Relaxed structures: Mg2VRh5B2

One point defect at a time was put into Mg2VRh5B2: Mg vacancy; Rh-on-V antisite; Rh vacancy (14-fold site). The perfect cell has 40 atoms. Its lattice was held, and the atoms relaxed.

A neutral Mg vacancy in Mg2VRh5B2 (P4/mbm), 40-atom cell, spin-polarized, relaxed in r2SCAN:
{"group": "Amm2", "cell": {"a": 5.776, "b": 13.267, "c": 13.267}, "sites": [["B", "2a", 0, 0, 0.1228], ["B", "2a", 0, 0, 0.8715], ["B", "2b", 0.5, 0, 0.1226], ["B", "2b", 0.5, 0, 0.874], ["B", "4d", 0, 0.1224, 0.502], ["B", "4e", 0.5, 0.1228, 0.5011], ["Mg", "2a", 0, 0, 0.3247], ["Mg", "2b", 0.5, 0, 0.3261], ["Mg", "2b", 0.5, 0, 0.6765], ["Mg", "4d", 0, 0.1762, 0.9994], ["Mg", "4e", 0.5, 0.1765, 0.9987], ["Rh", "4c", 0.2482, 0, 0.5018], ["Rh", "4c", 0.2501, 0, 0.9995], ["Rh", "8f", 0.2484, 0.1082, 0.8218], ["Rh", "8f", 0.2492, 0.1804, 0.6072], ["Rh", "8f", 0.25, 0.1779, 0.3925], ["Rh", "8f", 0.2502, 0.1072, 0.1788], ["V", "4d", 0, 0.2491, 0.7497], ["V", "4e", 0.5, 0.2493, 0.7499]]}

A neutral Mg vacancy in Mg2VRh5B2 (P4/mbm), 40-atom cell, spin-polarized, relaxed in PBEsol:
{"group": "Amm2", "cell": {"a": 5.753, "b": 13.205, "c": 13.205}, "sites": [["B", "2a", 0, 0, 0.123], ["B", "2a", 0, 0, 0.8716], ["B", "2b", 0.5, 0, 0.1227], ["B", "2b", 0.5, 0, 0.8741], ["B", "4d", 0, 0.1225, 0.5019], ["B", "4e", 0.5, 0.1229, 0.501], ["Mg", "2a", 0, 0, 0.3249], ["Mg", "2b", 0.5, 0, 0.3262], ["Mg", "2b", 0.5, 0, 0.6765], ["Mg", "4d", 0, 0.1761, 0.9995], ["Mg", "4e", 0.5, 0.1764, 0.9989], ["Rh", "4c", 0.2481, 0, 0.5021], ["Rh", "4c", 0.25, 0, 0.9993], ["Rh", "8f", 0.2482, 0.1084, 0.8213], ["Rh", "8f", 0.249, 0.1802, 0.6077], ["Rh", "8f", 0.25, 0.178, 0.3923], ["Rh", "8f", 0.2503, 0.1075, 0.1788], ["V", "4d", 0, 0.2491, 0.7497], ["V", "4e", 0.5, 0.2492, 0.7499]]}

A neutral Rh-on-V antisite in Mg2VRh5B2 (P4/mbm), 40-atom cell, spin-polarized, relaxed in r2SCAN:
{"group": "P4/m", "cell": {"a": 9.381, "c": 5.776}, "sites": [["B", "4j", 0.1247, 0.3793, 0], ["B", "4k", 0.1235, 0.3731, 0.5], ["Mg", "4j", 0.177, 0.6768, 0], ["Mg", "4k", 0.1757, 0.6781, 0.5], ["Rh", "1a", 0, 0, 0], ["Rh", "4i", 0, 0.5, 0.2506], ["Rh", "8l", 0.0737, 0.2197, 0.2486], ["Rh", "8l", 0.2854, 0.4316, 0.2505], ["V", "1b", 0, 0, 0.5], ["V", "1c", 0.5, 0.5, 0], ["V", "1d", 0.5, 0.5, 0.5]]}

A neutral Rh-on-V antisite in Mg2VRh5B2 (P4/mbm), 40-atom cell, spin-polarized, relaxed in PBEsol:
{"group": "P4/m", "cell": {"a": 9.337, "c": 5.753}, "sites": [["B", "4j", 0.1247, 0.3791, 0], ["B", "4k", 0.1238, 0.3736, 0.5], ["Mg", "4j", 0.1759, 0.6774, 0], ["Mg", "4k", 0.1753, 0.6782, 0.5], ["Rh", "1a", 0, 0, 0], ["Rh", "4i", 0, 0.5, 0.2507], ["Rh", "8l", 0.0739, 0.2193, 0.2486], ["Rh", "8l", 0.2865, 0.4322, 0.2504], ["V", "1b", 0, 0, 0.5], ["V", "1c", 0.5, 0.5, 0], ["V", "1d", 0.5, 0.5, 0.5]]}
